Relaxed structures from a DFT study of an adlayer of CH3CH(CH3)O on Si-terminated C49-TiSi2(021) (axes a < c < b)

They can include metastable forms and reference structures, such as a clean host or a free molecule. Learned potentials proposed many of the starting structures, and made any amorphous part.

A slab (C21H49O7Si60Ti30), relaxed in rev-vdW-DF2 with the first 50 atoms held:
167
Lattice="11.7086 0 0 -1.6479 11.592 0 0 0 27.5" pbc="T T F"
Si 1.822 2.099 6
Si 10.859 4.418 6
Si 8.188 6.736 6
Si 5.517 9.055 6
Si 2.845 11.373 6
Si 8.806 2.053 6.371
Si 6.135 4.371 6.371
Si 3.464 6.689 6.371
Si 0.793 9.008 6.371
Si 9.83 11.326 6.371
Ti 7.108 0.096 7.026
Ti 4.437 2.414 7.026
Ti 1.766 4.732 7.026
Ti -0.906 7.051 7.026
Ti 8.132 9.369 7.026
Ti 11.299 2.226 7.299
Ti 8.627 4.544 7.299
Ti 5.956 6.863 7.299
Ti 3.285 9.181 7.299
Ti 0.614 11.499 7.299
Si 9.6 0.269 7.954
Si 6.929 2.587 7.954
Si 4.258 4.906 7.954
Si 1.586 7.224 7.954
Si -1.085 9.543 7.954
Si 4.876 0.222 8.325
Si 2.205 2.541 8.325
Si -0.466 4.859 8.325
Si 8.571 7.177 8.325
Si 5.9 9.496 8.325
Si 0.732 0.844 9.162
Si 9.77 3.162 9.162
Si 7.098 5.481 9.162
Si 4.427 7.799 9.162
Si 1.756 10.117 9.162
Si 7.717 0.797 9.533
Si 5.045 3.115 9.533
Si 2.374 5.434 9.533
Si -0.297 7.752 9.533
Si 8.74 10.07 9.533
Ti 3.347 1.158 10.188
Ti 0.676 3.477 10.188
Ti 9.713 5.795 10.188
Ti 7.042 8.114 10.188
Ti 4.371 10.432 10.188
Ti 10.209 0.97 10.46
Ti 7.538 3.289 10.46
Ti 4.866 5.607 10.46
Ti 2.195 7.926 10.46
Ti -0.476 10.244 10.46
Si 5.854 1.341 11.113
Si 3.175 3.674 11.12
Si 0.505 5.994 11.128
Si 9.549 8.283 11.104
Si 6.87 10.618 11.111
Si 1.08 1.265 11.471
Si 10.124 3.595 11.494
Si 7.483 5.932 11.502
Si 4.783 8.201 11.498
Si 2.131 10.518 11.492
Si 5.995 4.216 12.323
Si 9.672 11.161 12.294
Si 8.669 1.924 12.355
Si 3.346 6.542 12.4
Si 0.687 8.862 12.378
Si 3.935 1.81 12.747
Si 7.642 8.76 12.71
Si 1.217 4.165 12.766
Si 10.278 6.456 12.769
Si 4.958 11.063 12.763
Ti 11.18 2.133 13.309
Ti 8.522 4.472 13.316
Ti 5.882 6.75 13.332
Ti 0.527 11.407 13.271
Ti 3.209 9.058 13.36
Ti 10.155 8.976 13.575
Ti 7.447 11.313 13.634
Ti 6.435 1.98 13.651
Ti 3.726 4.318 13.666
Ti 1.086 6.664 13.681
Si 1.947 2.27 14.09
Si 5.779 9.202 14.194
Si 2.997 11.532 14.173
Si 10.989 4.619 14.272
Si 8.422 7.046 14.251
Si 6.197 4.428 14.635
Si 9.928 11.41 14.59
Si 8.804 2.126 14.818
Si 3.455 6.655 14.92
Si 0.801 9.12 14.886
O 5.495 0.898 15.356
O 2.674 3.148 15.373
O 0.203 5.605 15.38
O 6.664 10.161 15.363
H 8.496 9.496 15.986
H 7.257 0.33 16.227
H 10.115 7.533 16.293
H 4.273 9.844 16.256
H 3.634 1.637 16.421
C 6.213 0.395 16.546
O 8.792 2.264 16.5
H 6.692 7.755 16.512
O 1.089 9.712 16.473
C 7.539 9.745 16.473
C 2.983 2.496 16.649
O 3.395 6.561 16.609
H 1.292 1.144 16.72
C 0.06 6.203 16.712
H 0.768 7.044 16.659
H 9.628 5.912 16.791
H 9.801 0.188 16.912
H 10.133 3.762 16.894
H 4.68 3.751 17.002
C 10.367 6.704 16.965
H 10.18 9.494 16.976
C 4.033 10.643 16.97
H 7.796 4.67 17.112
H 2.943 10.675 17.057
H 5.901 5.91 17.215
C 7.032 8.534 17.206
C 1.691 2.004 17.277
H 6.249 2.412 17.297
H 0.934 2.794 17.273
C 9.354 3.187 17.43
C 7.712 10.913 17.415
C 3.73 3.499 17.487
H 4.479 8.079 17.457
H 3.164 4.429 17.578
H 1.525 4.891 17.559
C 6.087 1.397 17.669
C 4.128 7.076 17.732
H -1.041 11.029 17.724
C 0.532 5.269 17.801
H 7.858 8.11 17.799
C 0.488 9.497 17.761
C -0.961 9.936 17.8
H 6.745 11.216 17.839
C 8.288 4.148 17.947
H 6.221 8.802 17.893
H -0.153 4.431 17.957
H 10.272 7.042 18.01
H 0.532 8.418 17.993
H 4.46 10.377 17.951
C 5.319 6.194 18.103
H 5.108 1.326 18.161
H 10.786 1.749 18.234
H 8.359 10.616 18.25
H 1.868 1.693 18.319
H 6.863 1.184 18.422
H 3.933 3.101 18.491
H 7.523 3.605 18.518
C 9.986 2.414 18.584
H 8.737 4.9 18.613
H 4.987 5.279 18.607
H 1.304 11.318 18.609
H 0.594 5.831 18.745
H 2.287 7.747 18.668
H 5.982 6.729 18.798
H 10.29 9.62 18.752
C 1.271 10.243 18.839
C 3.195 7.196 18.929
H 2.298 9.879 18.948
H 9.22 1.802 19.085
H 10.407 3.106 19.329
H 2.908 6.2 19.299
H 3.705 7.727 19.749
H 0.759 10.115 19.806

A slab (C24H56O8Si60Ti30), relaxed in rev-vdW-DF2 with the first 50 atoms held:
178
Lattice="11.7086 0 0 -1.6479 11.592 0 0 0 27.5" pbc="T T F"
Si 1.822 2.099 6
Si 10.859 4.418 6
Si 8.188 6.736 6
Si 5.517 9.055 6
Si 2.845 11.373 6
Si 8.806 2.053 6.371
Si 6.135 4.371 6.371
Si 3.464 6.689 6.371
Si 0.793 9.008 6.371
Si 9.83 11.326 6.371
Ti 7.108 0.096 7.026
Ti 4.437 2.414 7.026
Ti 1.766 4.732 7.026
Ti -0.906 7.051 7.026
Ti 8.132 9.369 7.026
Ti 11.299 2.226 7.299
Ti 8.627 4.544 7.299
Ti 5.956 6.863 7.299
Ti 3.285 9.181 7.299
Ti 0.614 11.499 7.299
Si 9.6 0.269 7.954
Si 6.929 2.587 7.954
Si 4.258 4.906 7.954
Si 1.586 7.224 7.954
Si -1.085 9.543 7.954
Si 4.876 0.222 8.325
Si 2.205 2.541 8.325
Si -0.466 4.859 8.325
Si 8.571 7.177 8.325
Si 5.9 9.496 8.325
Si 0.732 0.844 9.162
Si 9.77 3.162 9.162
Si 7.098 5.481 9.162
Si 4.427 7.799 9.162
Si 1.756 10.117 9.162
Si 7.717 0.797 9.533
Si 5.045 3.115 9.533
Si 2.374 5.434 9.533
Si -0.297 7.752 9.533
Si 8.74 10.07 9.533
Ti 3.347 1.158 10.188
Ti 0.676 3.477 10.188
Ti 9.713 5.795 10.188
Ti 7.042 8.114 10.188
Ti 4.371 10.432 10.188
Ti 10.209 0.97 10.46
Ti 7.538 3.289 10.46
Ti 4.866 5.607 10.46
Ti 2.195 7.926 10.46
Ti -0.476 10.244 10.46
Si 5.851 1.371 11.11
Si 3.183 3.679 11.139
Si 0.505 5.956 11.105
Si 9.541 8.294 11.105
Si 6.887 10.624 11.103
Si 1.092 1.261 11.498
Si 10.157 3.599 11.505
Si 7.447 5.887 11.496
Si 4.787 8.207 11.485
Si 2.107 10.538 11.477
Si 0.64 8.832 12.297
Si 8.7 1.923 12.374
Si 6.001 4.244 12.41
Si 3.342 6.552 12.378
Si 9.705 11.181 12.359
Si 10.294 6.42 12.714
Si 4.973 11.118 12.694
Si 3.913 1.869 12.806
Si 1.267 4.12 12.785
Si 7.623 8.765 12.751
Ti 11.203 2.119 13.323
Ti 8.542 4.416 13.309
Ti 5.853 6.774 13.334
Ti 3.195 9.101 13.287
Ti 0.515 11.386 13.33
Ti 1.088 6.629 13.565
Ti 10.11 8.96 13.621
Ti 7.46 11.299 13.636
Ti 6.455 2.037 13.662
Ti 3.769 4.399 13.724
Si 8.382 6.874 14.124
Si 5.664 9.278 14.126
Si 3.034 11.564 14.105
Si -0.63 4.635 14.173
Si 1.969 2.273 14.251
Si 0.868 9.037 14.603
Si 9.823 11.336 14.846
Si 8.843 2.05 14.913
Si 6.167 4.448 14.937
Si 3.403 6.813 14.903
O 5.574 0.916 15.24
O 9.266 7.795 15.313
O 6.461 10.238 15.334
O 2.59 3.017 15.674
H 0.801 5.144 16.126
H -0.673 7.182 16.124
H 9.864 5.097 16.224
H 6.92 7.519 16.159
H 8.191 9.56 16.202
H 0.724 2.741 16.506
C 9.989 7.251 16.47
C 7.145 9.657 16.504
H 4.258 10.121 16.514
O 9.821 11.215 16.532
H 0.856 11.56 16.51
C 5.943 0.676 16.624
H 7.041 0.686 16.634
O 9.117 1.978 16.583
O 6.583 4.688 16.585
O 3.491 7.068 16.599
H 5.464 8.33 16.735
C 1.657 3.262 16.793
H 8.383 5.851 16.804
C 6.557 8.312 16.826
C 9.475 5.898 16.867
H 2.693 10.885 16.888
H 4.355 2.021 17.03
C 1.385 4.728 16.962
H 2.323 5.282 17.028
H 2.693 8.921 16.97
C 3.773 10.936 17.064
H 4.107 4.281 17.219
H 5.556 6.354 17.24
H 0.841 7.242 17.211
H 5.964 2.714 17.282
H 10.087 9.241 17.285
H 0.337 10.036 17.256
C 5.359 1.814 17.414
H 10.881 3.713 17.44
C 0.375 11.125 17.4
H 7.409 11.587 17.405
H 0.648 1.181 17.473
H 8.343 3.648 17.518
C 2.86 7.984 17.518
C 0.623 0.095 17.571
C 5.884 5.396 17.646
C 9.883 8.224 17.622
C 7.056 10.591 17.683
C 8.967 2.781 17.775
H 0.824 4.885 17.893
H 9.779 5.692 17.901
H 6.806 8.037 17.859
C 1.504 7.528 18.032
H 2.65 1.749 18.051
C 2.158 2.717 18.133
C 4.644 4.662 18.093
H 8.881 8.197 18.071
H 6.04 10.647 18.091
H 3.946 10.799 18.139
C 10.344 3.207 18.242
H 0.998 11.33 18.284
H -1.106 7.941 18.402
H 5.289 1.578 18.487
H 4.724 8.645 18.52
H 7.709 10.197 18.474
H 7.368 1.533 18.633
H 10.911 2.32 18.552
H 2.844 3.413 18.617
H 3.981 5.355 18.628
H 1.049 8.373 18.571
H 7.663 6.23 18.667
H 1.592 6.691 18.738
C 3.744 8.22 18.747
H 1.293 2.613 18.804
H 4.885 3.831 18.767
C 8.309 2.005 18.916
C 6.786 5.605 18.86
C -1.574 11.371 18.959
H 10.762 0.155 19.082
H 10.275 3.886 19.108
H 10.139 10.294 19.176
H 8.981 1.23 19.311
H 7.128 4.636 19.253
H 3.893 7.274 19.288
H 3.224 8.909 19.43
H 0.713 0.274 19.707
H 8.101 2.708 19.739
H 6.192 6.091 19.651

A slab (C24H56O8Si60Ti30), relaxed in rev-vdW-DF2 with the first 50 atoms held:
178
Lattice="11.7086 0 0 -1.6479 11.592 0 0 0 27.5" pbc="T T F"
Si 1.822 2.099 6
Si 10.859 4.418 6
Si 8.188 6.736 6
Si 5.517 9.055 6
Si 2.845 11.373 6
Si 8.806 2.053 6.371
Si 6.135 4.371 6.371
Si 3.464 6.689 6.371
Si 0.793 9.008 6.371
Si 9.83 11.326 6.371
Ti 7.108 0.096 7.026
Ti 4.437 2.414 7.026
Ti 1.766 4.732 7.026
Ti -0.906 7.051 7.026
Ti 8.132 9.369 7.026
Ti 11.299 2.226 7.299
Ti 8.627 4.544 7.299
Ti 5.956 6.863 7.299
Ti 3.285 9.181 7.299
Ti 0.614 11.499 7.299
Si 9.6 0.269 7.954
Si 6.929 2.587 7.954
Si 4.258 4.906 7.954
Si 1.586 7.224 7.954
Si -1.085 9.543 7.954
Si 4.876 0.222 8.325
Si 2.205 2.541 8.325
Si -0.466 4.859 8.325
Si 8.571 7.177 8.325
Si 5.9 9.496 8.325
Si 0.732 0.844 9.162
Si 9.77 3.162 9.162
Si 7.098 5.481 9.162
Si 4.427 7.799 9.162
Si 1.756 10.117 9.162
Si 7.717 0.797 9.533
Si 5.045 3.115 9.533
Si 2.374 5.434 9.533
Si -0.297 7.752 9.533
Si 8.74 10.07 9.533
Ti 3.347 1.158 10.188
Ti 0.676 3.477 10.188
Ti 9.713 5.795 10.188
Ti 7.042 8.114 10.188
Ti 4.371 10.432 10.188
Ti 10.209 0.97 10.46
Ti 7.538 3.289 10.46
Ti 4.866 5.607 10.46
Ti 2.195 7.926 10.46
Ti -0.476 10.244 10.46
Si 5.851 1.371 11.11
Si 3.183 3.679 11.139
Si 0.505 5.956 11.105
Si 9.541 8.294 11.105
Si 6.886 10.624 11.103
Si 1.091 1.261 11.499
Si 10.156 3.598 11.505
Si 7.447 5.887 11.496
Si 4.787 8.207 11.485
Si 2.107 10.538 11.477
Si 0.639 8.832 12.298
Si 8.699 1.923 12.375
Si 6 4.244 12.41
Si 3.342 6.552 12.379
Si 9.704 11.181 12.359
Si 10.293 6.42 12.714
Si 4.971 11.118 12.694
Si 3.911 1.87 12.806
Si 1.266 4.119 12.785
Si 7.622 8.765 12.751
Ti 11.201 2.119 13.324
Ti 8.541 4.416 13.31
Ti 5.852 6.774 13.335
Ti 3.194 9.1 13.287
Ti 0.514 11.386 13.33
Ti 1.087 6.629 13.565
Ti 10.109 8.961 13.623
Ti 7.458 11.298 13.636
Ti 6.453 2.037 13.662
Ti 3.768 4.399 13.724
Si 8.382 6.874 14.125
Si 5.663 9.278 14.125
Si 3.031 11.563 14.103
Si -0.632 4.635 14.172
Si 1.966 2.273 14.253
Si 0.867 9.037 14.604
Si 9.82 11.338 14.847
Si 8.84 2.048 14.914
Si 6.165 4.447 14.938
Si 3.401 6.813 14.904
O 5.571 0.914 15.238
O 9.264 7.796 15.314
O 6.458 10.238 15.334
O 2.582 3.015 15.679
H 0.797 5.146 16.119
H -0.674 7.189 16.128
H 9.873 5.1 16.227
H 6.92 7.519 16.16
H 8.186 9.563 16.207
H 0.713 2.742 16.506
C 9.988 7.255 16.472
C 7.139 9.658 16.505
H 4.249 10.122 16.515
O 9.812 11.218 16.533
H 0.846 11.564 16.52
C 5.929 0.677 16.625
H 7.027 0.69 16.643
O 9.116 1.979 16.584
O 6.577 4.687 16.587
O 3.487 7.068 16.601
H 5.46 8.328 16.731
C 1.646 3.263 16.794
H 8.386 5.847 16.802
C 6.552 8.312 16.826
C 9.478 5.899 16.868
H 2.681 10.883 16.88
H 4.332 2.014 17.021
C 1.376 4.73 16.958
H 2.316 5.282 17.026
H 2.685 8.919 16.971
C 3.759 10.935 17.062
H 4.099 4.283 17.224
H 5.55 6.354 17.238
H 0.836 7.238 17.22
H 5.937 2.716 17.276
H 10.078 9.245 17.286
H 0.326 10.041 17.268
C 5.336 1.814 17.409
C 0.364 11.13 17.41
H 7.398 11.588 17.408
H 0.634 1.185 17.478
H 8.335 3.65 17.512
H 10.875 3.712 17.46
C 2.855 7.984 17.52
C 0.611 0.099 17.576
C 5.878 5.397 17.646
C 9.877 8.227 17.624
C 7.044 10.592 17.684
C 8.955 2.782 17.775
H 0.812 4.89 17.886
H 9.779 5.695 17.904
H 6.799 8.038 17.86
C 1.501 7.525 18.038
H 2.633 1.753 18.062
C 2.143 2.724 18.138
C 4.638 4.664 18.096
H 8.875 8.197 18.073
H 6.025 10.647 18.087
H 3.926 10.801 18.139
C 10.328 3.207 18.256
H 0.984 11.337 18.295
H -1.111 7.947 18.405
H 5.263 1.581 18.482
H 4.719 8.652 18.516
H 7.693 10.198 18.479
H 7.345 1.539 18.619
H 10.891 2.319 18.573
H 2.83 3.42 18.619
H 3.976 5.358 18.632
H 1.047 8.369 18.579
H 7.66 6.232 18.661
H 1.593 6.688 18.743
C 3.741 8.224 18.746
H 1.276 2.625 18.807
H 4.88 3.833 18.771
C 8.285 2.008 18.911
C 6.781 5.61 18.858
C -1.592 11.374 18.962
H 10.744 0.159 19.081
H 10.25 3.886 19.121
H 10.121 10.298 19.179
H 8.951 1.232 19.311
H 7.121 4.643 19.257
H 3.894 7.279 19.288
H 3.221 8.912 19.431
H 6.189 6.103 19.647
H 0.693 0.278 19.712
H 8.072 2.711 19.732

A slab (C24H56O8Si60Ti30), relaxed in rev-vdW-DF2 with the first 50 atoms held:
178
Lattice="11.7086 0 0 -1.6479 11.592 0 0 0 27.5" pbc="T T F"
Si 1.822 2.099 6
Si 10.859 4.418 6
Si 8.188 6.736 6
Si 5.517 9.055 6
Si 2.845 11.373 6
Si 8.806 2.053 6.371
Si 6.135 4.371 6.371
Si 3.464 6.689 6.371
Si 0.793 9.008 6.371
Si 9.83 11.326 6.371
Ti 7.108 0.096 7.026
Ti 4.437 2.414 7.026
Ti 1.766 4.732 7.026
Ti -0.906 7.051 7.026
Ti 8.132 9.369 7.026
Ti 11.299 2.226 7.299
Ti 8.627 4.544 7.299
Ti 5.956 6.863 7.299
Ti 3.285 9.181 7.299
Ti 0.614 11.499 7.299
Si 9.6 0.269 7.954
Si 6.929 2.587 7.954
Si 4.258 4.906 7.954
Si 1.586 7.224 7.954
Si -1.085 9.543 7.954
Si 4.876 0.222 8.325
Si 2.205 2.541 8.325
Si -0.466 4.859 8.325
Si 8.571 7.177 8.325
Si 5.9 9.496 8.325
Si 0.732 0.844 9.162
Si 9.77 3.162 9.162
Si 7.098 5.481 9.162
Si 4.427 7.799 9.162
Si 1.756 10.117 9.162
Si 7.717 0.797 9.533
Si 5.045 3.115 9.533
Si 2.374 5.434 9.533
Si -0.297 7.752 9.533
Si 8.74 10.07 9.533
Ti 3.347 1.158 10.188
Ti 0.676 3.477 10.188
Ti 9.713 5.795 10.188
Ti 7.042 8.114 10.188
Ti 4.371 10.432 10.188
Ti 10.209 0.97 10.46
Ti 7.538 3.289 10.46
Ti 4.866 5.607 10.46
Ti 2.195 7.926 10.46
Ti -0.476 10.244 10.46
Si 5.851 1.371 11.111
Si 3.183 3.679 11.139
Si 0.505 5.956 11.105
Si 9.541 8.294 11.105
Si 6.886 10.624 11.103
Si 1.091 1.261 11.499
Si 10.156 3.598 11.505
Si 7.447 5.887 11.496
Si 4.787 8.207 11.485
Si 2.107 10.538 11.477
Si 0.64 8.832 12.298
Si 8.699 1.923 12.376
Si 6 4.244 12.41
Si 3.341 6.552 12.378
Si 9.704 11.181 12.359
Si 10.293 6.42 12.713
Si 4.972 11.118 12.695
Si 3.911 1.87 12.807
Si 1.266 4.119 12.786
Si 7.622 8.765 12.751
Ti 11.201 2.118 13.324
Ti 8.54 4.416 13.31
Ti 5.853 6.774 13.334
Ti 3.194 9.101 13.287
Ti 0.514 11.386 13.33
Ti 1.087 6.629 13.565
Ti 10.11 8.96 13.622
Ti 7.459 11.298 13.637
Ti 6.453 2.037 13.663
Ti 3.768 4.4 13.723
Si 8.382 6.874 14.124
Si 5.664 9.277 14.126
Si 3.032 11.563 14.104
Si -0.633 4.634 14.171
Si 1.965 2.274 14.255
Si 0.867 9.038 14.604
Si 9.822 11.337 14.847
Si 8.841 2.048 14.917
Si 6.164 4.447 14.938
Si 3.402 6.814 14.903
O 5.571 0.915 15.239
O 9.265 7.794 15.313
O 6.46 10.237 15.334
O 2.576 3.016 15.683
H 0.796 5.153 16.112
H -0.675 7.178 16.125
H 9.862 5.095 16.229
H 6.921 7.518 16.161
H 8.19 9.561 16.204
H 0.705 2.749 16.508
C 9.988 7.25 16.471
C 7.144 9.656 16.505
H 4.257 10.123 16.515
O 9.819 11.216 16.533
H 0.852 11.582 16.515
C 5.929 0.678 16.626
H 7.027 0.696 16.644
O 9.12 1.98 16.587
O 6.574 4.685 16.588
O 3.487 7.068 16.6
H 5.464 8.328 16.735
C 1.638 3.269 16.795
H 8.379 5.851 16.803
C 6.556 8.311 16.827
C 9.471 5.898 16.869
H 2.687 10.879 16.884
H 4.326 2.009 17.025
C 1.369 4.738 16.954
H 2.309 5.288 17.027
H 2.694 8.923 16.969
C 3.765 10.935 17.063
H 4.095 4.282 17.221
H 5.548 6.353 17.239
H 0.836 7.254 17.212
H 5.929 2.717 17.278
H 10.095 9.241 17.284
H 0.342 10.054 17.26
C 5.332 1.813 17.411
C 0.373 11.143 17.404
H 7.405 11.587 17.405
H 0.632 1.19 17.475
H 8.33 3.646 17.517
H 10.871 3.716 17.476
C 2.858 7.987 17.518
C 0.617 0.104 17.573
C 5.874 5.395 17.647
C 9.885 8.224 17.622
C 7.051 10.591 17.683
C 8.952 2.779 17.779
H 0.801 4.901 17.879
H 9.771 5.694 17.905
H 6.805 8.037 17.86
C 1.5 7.536 18.033
H 2.628 1.768 18.072
C 2.132 2.735 18.143
C 4.632 4.664 18.094
H 8.882 8.204 18.07
H 6.033 10.648 18.087
H 3.935 10.8 18.14
C 10.322 3.207 18.267
H 0.993 11.352 18.289
H -1.106 7.938 18.404
H 5.261 1.578 18.485
H 4.723 8.645 18.519
H 7.701 10.198 18.477
H 7.344 1.528 18.616
H 10.885 2.32 18.585
H 2.813 3.438 18.625
H 3.97 5.359 18.627
H 1.05 8.383 18.572
H 7.655 6.226 18.666
H 1.585 6.698 18.738
C 3.742 8.223 18.746
H 1.263 2.634 18.808
H 4.87 3.833 18.77
C 8.281 2 18.911
C 6.776 5.606 18.861
C -1.581 11.374 18.96
H 10.753 0.153 19.083
H 10.238 3.884 19.134
H 10.139 10.297 19.175
H 8.949 1.224 19.312
H 7.113 4.637 19.259
H 3.889 7.277 19.289
H 3.224 8.914 19.429
H 6.183 6.098 19.648
H 0.704 0.28 19.709
H 8.064 2.7 19.733

A slab (C24H56O8Si60Ti30), relaxed in rev-vdW-DF2 with the first 50 atoms held:
178
Lattice="11.7086 0 0 -1.6479 11.592 0 0 0 27.5" pbc="T T F"
Si 1.822 2.099 6
Si 10.859 4.418 6
Si 8.188 6.736 6
Si 5.517 9.055 6
Si 2.845 11.373 6
Si 8.806 2.053 6.371
Si 6.135 4.371 6.371
Si 3.464 6.689 6.371
Si 0.793 9.008 6.371
Si 9.83 11.326 6.371
Ti 7.108 0.096 7.026
Ti 4.437 2.414 7.026
Ti 1.766 4.732 7.026
Ti -0.906 7.051 7.026
Ti 8.132 9.369 7.026
Ti 11.299 2.226 7.299
Ti 8.627 4.544 7.299
Ti 5.956 6.863 7.299
Ti 3.285 9.181 7.299
Ti 0.614 11.499 7.299
Si 9.6 0.269 7.954
Si 6.929 2.587 7.954
Si 4.258 4.906 7.954
Si 1.586 7.224 7.954
Si -1.085 9.543 7.954
Si 4.876 0.222 8.325
Si 2.205 2.541 8.325
Si -0.466 4.859 8.325
Si 8.571 7.177 8.325
Si 5.9 9.496 8.325
Si 0.732 0.844 9.162
Si 9.77 3.162 9.162
Si 7.098 5.481 9.162
Si 4.427 7.799 9.162
Si 1.756 10.117 9.162
Si 7.717 0.797 9.533
Si 5.045 3.115 9.533
Si 2.374 5.434 9.533
Si -0.297 7.752 9.533
Si 8.74 10.07 9.533
Ti 3.347 1.158 10.188
Ti 0.676 3.477 10.188
Ti 9.713 5.795 10.188
Ti 7.042 8.114 10.188
Ti 4.371 10.432 10.188
Ti 10.209 0.97 10.46
Ti 7.538 3.289 10.46
Ti 4.866 5.607 10.46
Ti 2.195 7.926 10.46
Ti -0.476 10.244 10.46
Si 5.843 1.373 11.111
Si 3.181 3.661 11.132
Si 0.499 5.959 11.104
Si 9.558 8.298 11.112
Si 6.887 10.629 11.099
Si 1.096 1.25 11.508
Si 10.15 3.6 11.504
Si 7.455 5.892 11.486
Si 4.788 8.212 11.471
Si 2.091 10.527 11.491
Si 3.318 6.51 12.294
Si 8.691 1.931 12.379
Si 6.002 4.242 12.387
Si 0.674 8.861 12.393
Si 9.706 11.169 12.368
Si 10.295 6.44 12.721
Si 4.961 11.133 12.685
Si 3.888 1.847 12.817
Si 1.244 4.109 12.761
Si 7.654 8.784 12.75
Ti 11.194 2.111 13.318
Ti 8.524 4.432 13.302
Ti 5.873 6.785 13.306
Ti 3.212 9.078 13.298
Ti 0.502 11.372 13.378
Ti 1.077 6.622 13.563
Ti 7.452 11.313 13.635
Ti 6.446 2.04 13.663
Ti 3.766 4.35 13.679
Ti 10.159 8.954 13.671
Si 11.023 4.609 14.135
Si 8.379 6.901 14.137
Si 5.696 9.307 14.084
Si 3.008 11.53 14.109
Si 1.931 2.312 14.272
Si 3.529 6.799 14.591
Si 8.842 2.065 14.934
Si 6.147 4.438 14.898
Si 9.806 11.33 14.852
Si 0.908 8.877 14.958
O 5.547 0.909 15.222
O 9.231 7.83 15.335
O 6.42 10.281 15.326
O 2.502 3.215 15.648
H 0.833 5.529 15.857
H 8.102 9.568 16.245
H 9.877 5.163 16.25
H -0.761 7.296 16.332
H 6.753 7.588 16.278
H 0.579 3.18 16.398
H 2.39 0.541 16.483
C 7.058 9.725 16.528
H 4.156 10.119 16.464
O 9.763 11.315 16.537
C 5.857 0.679 16.616
O 9.215 2.097 16.596
O 6.479 4.714 16.564
C 9.873 7.31 16.553
H 6.952 0.712 16.673
C 1.54 3.64 16.695
C 1.377 5.141 16.735
H 8.308 5.825 16.715
O 0.99 8.586 16.654
H 2.352 5.632 16.774
H 5.311 8.505 16.756
H 2.604 10.904 16.812
C 9.388 5.927 16.872
H 3.494 8.023 16.889
C 6.394 8.424 16.894
H 4.194 1.948 17.001
C 3.679 10.93 17.023
H 5.39 6.376 17.118
H 5.77 2.728 17.221
H 3.972 4.303 17.229
H 0.321 10.567 17.199
H 0.301 1.501 17.328
C 1.932 0.057 17.361
H 8.999 0.095 17.361
C 5.212 1.803 17.382
C 0.471 0.433 17.512
H 8.288 3.735 17.453
H 9.936 9.274 17.459
H 0.794 5.421 17.627
C 5.753 5.446 17.577
H 10.852 3.874 17.678
C 9.613 8.257 17.703
C 6.992 10.703 17.672
C 8.913 2.889 17.769
H 9.606 5.713 17.924
C 3.03 7.965 17.882
C 1.709 8.71 17.899
H 6.565 8.192 17.952
H 8.556 8.268 17.982
H 2.602 2.303 18.082
C 1.927 3.158 18.103
C 4.546 4.691 18.075
H 2.878 6.909 18.125
H 1.904 9.772 18.073
H 3.832 10.77 18.101
H 5.981 10.774 18.091
H 2.519 0.308 18.256
C 10.213 3.363 18.401
H 5.165 1.591 18.462
H 7.267 1.613 18.476
H 7.516 6.371 18.542
H 7.652 10.329 18.467
H 10.168 7.894 18.574
H 3.724 8.389 18.625
H 1.025 2.867 18.651
H 4.822 3.86 18.734
H 2.401 3.952 18.685
H 3.919 5.376 18.661
C 8.166 2.099 18.846
H 10.749 2.501 18.815
C 6.649 5.749 18.776
C -0.01 0.091 18.919
H 0.512 7.211 18.937
H 10.634 0.309 19.05
C 0.878 8.238 19.085
H -1.492 10.62 19.145
H 10.005 4.053 19.235
H 7.006 4.806 19.218
H 8.812 1.337 19.304
H 0.03 8.903 19.283
H 6.05 6.269 19.541
H 7.868 2.798 19.644
H 0.559 0.684 19.652
H 1.523 8.241 19.978
